Relaxed structures from a DFT study of a single Ru adatom on Ru(0001) with Ta in a quarter of its top layer

They can include metastable forms and reference structures, such as a clean host or a free molecule. Learned potentials proposed many of the starting structures, and made any amorphous part.

A clean slab (Ru60Ta4), relaxed in r2SCAN+rVV10 with the first 32 atoms held:
64
Lattice="10.7864 0 0 5.3932 9.3413 0 0 0 21.9" pbc="T T F"
Ru 0 0 2
Ru 2.697 0 2
Ru 5.393 0 2
Ru 8.09 0 2
Ru 1.348 2.335 2
Ru 4.045 2.335 2
Ru 6.742 2.335 2
Ru 9.438 2.335 2
Ru 2.697 4.671 2
Ru 5.393 4.671 2
Ru 8.09 4.671 2
Ru 10.786 4.671 2
Ru 4.045 7.006 2
Ru 6.742 7.006 2
Ru 9.438 7.006 2
Ru 12.135 7.006 2
Ru 2.697 1.557 4.127
Ru 5.393 1.557 4.127
Ru 8.09 1.557 4.127
Ru 10.786 1.557 4.127
Ru 4.045 3.892 4.127
Ru 6.742 3.892 4.127
Ru 9.438 3.892 4.127
Ru 12.135 3.892 4.127
Ru 5.393 6.228 4.127
Ru 8.09 6.228 4.127
Ru 10.786 6.228 4.127
Ru 13.483 6.228 4.127
Ru 6.742 8.563 4.127
Ru 9.438 8.563 4.127
Ru 12.135 8.563 4.127
Ru 14.831 8.563 4.127
Ru 0 0 6.307
Ru 2.697 0.017 6.255
Ru 5.393 0 6.307
Ru 8.09 0.017 6.255
Ru 1.363 2.327 6.255
Ru 4.03 2.327 6.255
Ru 6.756 2.327 6.255
Ru 9.423 2.327 6.255
Ru 2.697 4.671 6.307
Ru 5.393 4.688 6.255
Ru 8.09 4.671 6.307
Ru 10.786 4.688 6.255
Ru 4.06 6.997 6.255
Ru 6.727 6.997 6.255
Ru 9.453 6.997 6.255
Ru 12.12 6.997 6.255
Ru 5.393 1.548 8.353
Ru 10.786 1.548 8.353
Ru 4.037 3.897 8.353
Ru 6.749 3.897 8.353
Ru 9.431 3.897 8.353
Ru 12.142 3.897 8.353
Ru 8.09 6.219 8.353
Ru 13.483 6.219 8.353
Ru 6.734 8.567 8.353
Ru 9.445 8.567 8.353
Ru 12.127 8.567 8.353
Ru 14.839 8.567 8.353
Ta 2.697 1.557 8.458
Ta 8.09 1.557 8.458
Ta 5.393 6.228 8.458
Ta 10.786 6.228 8.458

A clean slab (Ru60Ta4), relaxed in PBEsol with the first 32 atoms held:
64
Lattice="10.7644 0 0 5.3822 9.3222 0 0 0 21.8553" pbc="T T F"
Ru 0 0 1.996
Ru 2.691 0 1.996
Ru 5.382 0 1.996
Ru 8.073 0 1.996
Ru 1.346 2.33 1.996
Ru 4.037 2.33 1.996
Ru 6.728 2.33 1.996
Ru 9.419 2.33 1.996
Ru 2.691 4.661 1.996
Ru 5.382 4.661 1.996
Ru 8.073 4.661 1.996
Ru 10.764 4.661 1.996
Ru 4.037 6.992 1.996
Ru 6.728 6.992 1.996
Ru 9.419 6.992 1.996
Ru 12.11 6.992 1.996
Ru 2.691 1.554 4.118
Ru 5.382 1.554 4.118
Ru 8.073 1.554 4.118
Ru 10.764 1.554 4.118
Ru 4.037 3.884 4.118
Ru 6.728 3.884 4.118
Ru 9.419 3.884 4.118
Ru 12.11 3.884 4.118
Ru 5.382 6.215 4.118
Ru 8.073 6.215 4.118
Ru 10.764 6.215 4.118
Ru 13.456 6.215 4.118
Ru 6.728 8.545 4.118
Ru 9.419 8.545 4.118
Ru 12.11 8.545 4.118
Ru 14.801 8.545 4.118
Ru 2.691 0.016 6.242
Ru 8.073 0.016 6.242
Ru 1.359 2.322 6.242
Ru 4.023 2.322 6.242
Ru 6.742 2.322 6.242
Ru 9.405 2.322 6.242
Ru 5.382 4.677 6.242
Ru 10.764 4.677 6.242
Ru 4.051 6.984 6.242
Ru 6.714 6.984 6.242
Ru 9.433 6.984 6.242
Ru 12.096 6.984 6.242
Ru 0 0 6.288
Ru 5.382 0 6.288
Ru 2.691 4.661 6.288
Ru 8.073 4.661 6.288
Ru 5.382 1.546 8.333
Ru 10.764 1.546 8.333
Ru 4.03 3.888 8.333
Ru 6.734 3.888 8.333
Ru 9.412 3.888 8.333
Ru 12.116 3.888 8.333
Ru 8.073 6.207 8.333
Ru 13.455 6.207 8.333
Ru 6.721 8.549 8.333
Ru 9.425 8.549 8.333
Ru 12.103 8.549 8.333
Ru 14.808 8.549 8.333
Ta 2.691 1.554 8.447
Ta 8.073 1.554 8.447
Ta 5.382 6.215 8.447
Ta 10.764 6.215 8.447

A clean slab (Ru60Ta4), relaxed in RPBE with the first 32 atoms held:
64
Lattice="10.9376 0 0 5.4688 9.4723 0 0 0 22.207" pbc="T T F"
Ru 0 0 2.028
Ru 2.734 0 2.028
Ru 5.469 0 2.028
Ru 8.203 0 2.028
Ru 1.367 2.368 2.028
Ru 4.102 2.368 2.028
Ru 6.836 2.368 2.028
Ru 9.57 2.368 2.028
Ru 2.734 4.736 2.028
Ru 5.469 4.736 2.028
Ru 8.203 4.736 2.028
Ru 10.938 4.736 2.028
Ru 4.102 7.104 2.028
Ru 6.836 7.104 2.028
Ru 9.57 7.104 2.028
Ru 12.305 7.104 2.028
Ru 2.734 1.579 4.184
Ru 5.469 1.579 4.184
Ru 8.203 1.579 4.184
Ru 10.938 1.579 4.184
Ru 4.102 3.947 4.184
Ru 6.836 3.947 4.184
Ru 9.57 3.947 4.184
Ru 12.305 3.947 4.184
Ru 5.469 6.315 4.184
Ru 8.203 6.315 4.184
Ru 10.938 6.315 4.184
Ru 13.672 6.315 4.184
Ru 6.836 8.683 4.184
Ru 9.57 8.683 4.184
Ru 12.305 8.683 4.184
Ru 15.039 8.683 4.184
Ru 2.734 0.017 6.342
Ru 8.203 0.017 6.342
Ru 1.382 2.359 6.342
Ru 4.087 2.359 6.342
Ru 6.851 2.359 6.342
Ru 9.555 2.359 6.342
Ru 5.469 4.753 6.342
Ru 10.938 4.753 6.342
Ru 4.117 7.096 6.342
Ru 6.821 7.096 6.342
Ru 9.585 7.096 6.342
Ru 12.29 7.096 6.342
Ru 0 0 6.394
Ru 5.469 0 6.394
Ru 2.734 4.736 6.394
Ru 8.203 4.736 6.394
Ru 5.469 1.57 8.467
Ru 10.938 1.57 8.467
Ru 4.094 3.951 8.467
Ru 6.843 3.951 8.467
Ru 9.563 3.951 8.467
Ru 12.312 3.951 8.467
Ru 8.203 6.306 8.467
Ru 13.672 6.306 8.467
Ru 6.829 8.687 8.467
Ru 9.578 8.687 8.467
Ru 12.297 8.687 8.467
Ru 15.047 8.687 8.467
Ta 2.734 1.579 8.557
Ta 8.203 1.579 8.557
Ta 5.469 6.315 8.557
Ta 10.938 6.315 8.557
